Relaxed structures from a DFT study of atomic N adsorbed on Co/Si-terminated CoSi(100)

They can include metastable forms and reference structures, such as a clean host or a free molecule. Learned potentials proposed many of the starting structures, and made any amorphous part.

A slab (Co48NSi48), relaxed in rev-vdW-DF2 with the first 48 atoms held:
97
Lattice="12.4992 0 0 -3.1248 9.3744 0 0 0 22.5" pbc="T T F"
Co 0 2.219 6
Co 6.25 2.219 6
Co 3.125 5.344 6
Co 9.374 5.344 6
Co 0 8.469 6
Co 6.25 8.469 6
Si 0.983 0 6.055
Si 7.232 0 6.055
Si 4.107 3.125 6.055
Si 10.357 3.125 6.055
Si 0.983 6.25 6.055
Si 7.232 6.25 6.055
Si 4.687 0.58 6.874
Si 10.937 0.58 6.874
Co 2.468 1.562 6.929
Co 8.718 1.562 6.929
Si 1.562 3.704 6.874
Si 7.812 3.704 6.874
Co -0.657 4.687 6.929
Co 5.593 4.687 6.929
Si -1.562 6.829 6.874
Si 4.687 6.829 6.874
Co 2.468 7.812 6.929
Co 8.718 7.812 6.929
Co 4.687 2.468 8.21
Co 10.937 2.468 8.21
Co 1.562 5.593 8.21
Co 7.812 5.593 8.21
Co -1.562 8.718 8.21
Co 4.687 8.718 8.21
Si 0.58 1.562 8.264
Si 6.829 1.562 8.264
Si 3.704 4.687 8.264
Si 9.954 4.687 8.264
Si 0.58 7.812 8.264
Si 6.829 7.812 8.264
Co 5.344 0 9.139
Co 11.594 0 9.139
Si 3.125 0.983 9.084
Si 9.374 0.983 9.084
Co 2.219 3.125 9.139
Co 8.469 3.125 9.139
Si 0 4.107 9.084
Si 6.25 4.107 9.084
Co -0.906 6.25 9.139
Co 5.344 6.25 9.139
Si 3.125 7.232 9.084
Si 9.374 7.232 9.084
Co 0.006 2.216 10.421
Co 6.263 2.22 10.42
Co 3.145 5.337 10.447
Co 9.386 5.345 10.426
Co 0.015 8.459 10.428
Co 6.256 8.465 10.424
Si 7.234 0.006 10.483
Si 4.115 3.114 10.477
Si 10.359 3.133 10.491
Si 0.993 6.255 10.503
Si 7.231 6.251 10.489
Si -2.142 9.369 10.487
Si 4.681 0.581 11.296
Si 10.936 0.57 11.298
Co 2.484 1.533 11.288
Co 8.73 1.54 11.303
Si 1.568 3.679 11.306
Si 7.82 3.697 11.298
Co -0.629 4.666 11.312
Co 5.6 4.667 11.319
Si -1.552 6.821 11.304
Si 4.689 6.832 11.315
Co 2.483 7.806 11.319
Co 8.731 7.787 11.305
Co 4.736 2.496 12.621
Co 10.973 2.491 12.601
Co 1.62 5.573 12.611
Co 7.858 5.612 12.601
Co -1.523 8.741 12.606
Co 4.754 8.774 12.609
Si 0.588 1.534 12.808
Si 6.866 1.572 12.842
Si 3.742 4.559 12.831
Si 9.992 4.681 12.843
Si 6.864 7.793 12.833
Si 0.612 7.815 12.872
Co 5.296 0.041 13.437
Co 2.148 3.026 13.421
Co 8.479 3.081 13.397
Co -0.911 6.209 13.41
Co 5.397 6.207 13.418
Co 8.454 9.32 13.402
Si 3.185 0.953 13.47
Si 9.474 0.956 13.472
Si 0.064 4.07 13.49
Si 6.37 4.058 13.483
Si 9.473 7.197 13.465
Si 3.201 7.466 13.547
N 3.492 5.842 14.036

A slab (Co48NSi48), relaxed in rev-vdW-DF2 with the first 48 atoms held:
97
Lattice="12.4992 0 0 -3.1248 9.3744 0 0 0 22.5" pbc="T T F"
Co 0 2.219 6
Co 6.25 2.219 6
Co 3.125 5.344 6
Co 9.374 5.344 6
Co 0 8.469 6
Co 6.25 8.469 6
Si 0.983 0 6.055
Si 7.232 0 6.055
Si 4.107 3.125 6.055
Si 10.357 3.125 6.055
Si 0.983 6.25 6.055
Si 7.232 6.25 6.055
Si 4.687 0.58 6.874
Si 10.937 0.58 6.874
Co 2.468 1.562 6.929
Co 8.718 1.562 6.929
Si 1.562 3.704 6.874
Si 7.812 3.704 6.874
Co -0.657 4.687 6.929
Co 5.593 4.687 6.929
Si -1.562 6.829 6.874
Si 4.687 6.829 6.874
Co 2.468 7.812 6.929
Co 8.718 7.812 6.929
Co 4.687 2.468 8.21
Co 10.937 2.468 8.21
Co 1.562 5.593 8.21
Co 7.812 5.593 8.21
Co -1.562 8.718 8.21
Co 4.687 8.718 8.21
Si 0.58 1.562 8.264
Si 6.829 1.562 8.264
Si 3.704 4.687 8.264
Si 9.954 4.687 8.264
Si 0.58 7.812 8.264
Si 6.829 7.812 8.264
Co 5.344 0 9.139
Co 11.594 0 9.139
Si 3.125 0.983 9.084
Si 9.374 0.983 9.084
Co 2.219 3.125 9.139
Co 8.469 3.125 9.139
Si 0 4.107 9.084
Si 6.25 4.107 9.084
Co -0.906 6.25 9.139
Co 5.344 6.25 9.139
Si 3.125 7.232 9.084
Si 9.374 7.232 9.084
Co 0.022 2.23 10.402
Co 6.264 2.216 10.418
Co 3.134 5.349 10.417
Co 9.38 5.329 10.424
Co 0.022 8.489 10.419
Co 6.261 8.468 10.422
Si 0.983 0.035 10.511
Si 7.236 0.005 10.492
Si 4.099 3.12 10.504
Si 10.368 3.108 10.519
Si 7.23 6.239 10.491
Si 0.982 6.261 10.478
Si 4.698 0.584 11.298
Si 10.964 0.575 11.302
Co 8.753 1.534 11.312
Si 1.542 3.708 11.308
Si 7.821 3.685 11.304
Co -0.653 4.671 11.306
Co 5.606 4.652 11.31
Si -1.571 6.817 11.282
Si 4.696 6.823 11.298
Co 2.481 7.795 11.304
Co 8.719 7.777 11.3
Co 2.455 1.578 11.383
Co 4.737 2.478 12.613
Co 1.608 5.646 12.585
Co 7.858 5.595 12.61
Co -1.516 8.688 12.562
Co 4.729 8.742 12.607
Co 11.063 2.456 12.667
Si 6.861 1.546 12.836
Si 3.741 4.71 12.814
Si 9.996 4.654 12.848
Si 0.61 7.807 12.838
Si 6.848 7.777 12.828
Si 0.675 1.451 13.238
Co 8.477 3.062 13.407
Co -0.925 6.222 13.396
Co 5.341 6.194 13.408
Co 2.224 9.326 13.413
Co 8.441 9.281 13.392
Si 3.269 0.906 13.546
Si 9.478 0.94 13.466
Co 2.198 3.246 13.463
Si 0.061 4.142 13.473
Si 6.348 4.058 13.472
Si 3.223 7.199 13.463
Si 9.459 7.179 13.454
N 1.973 1.669 14.459
